Relaxed crystal structures

Fe4CoGa2 (R-3m), relaxed in r2SCAN:
{"group": "R-3m", "cell": {"a": 4.099, "c": 17.492}, "sites": [["Fe", "6c", 0, 0, 0.137], ["Fe", "6c", 0, 0, 0.4326], ["Co", "3a", 0, 0, 0], ["Ga", "6c", 0, 0, 0.2812]]}
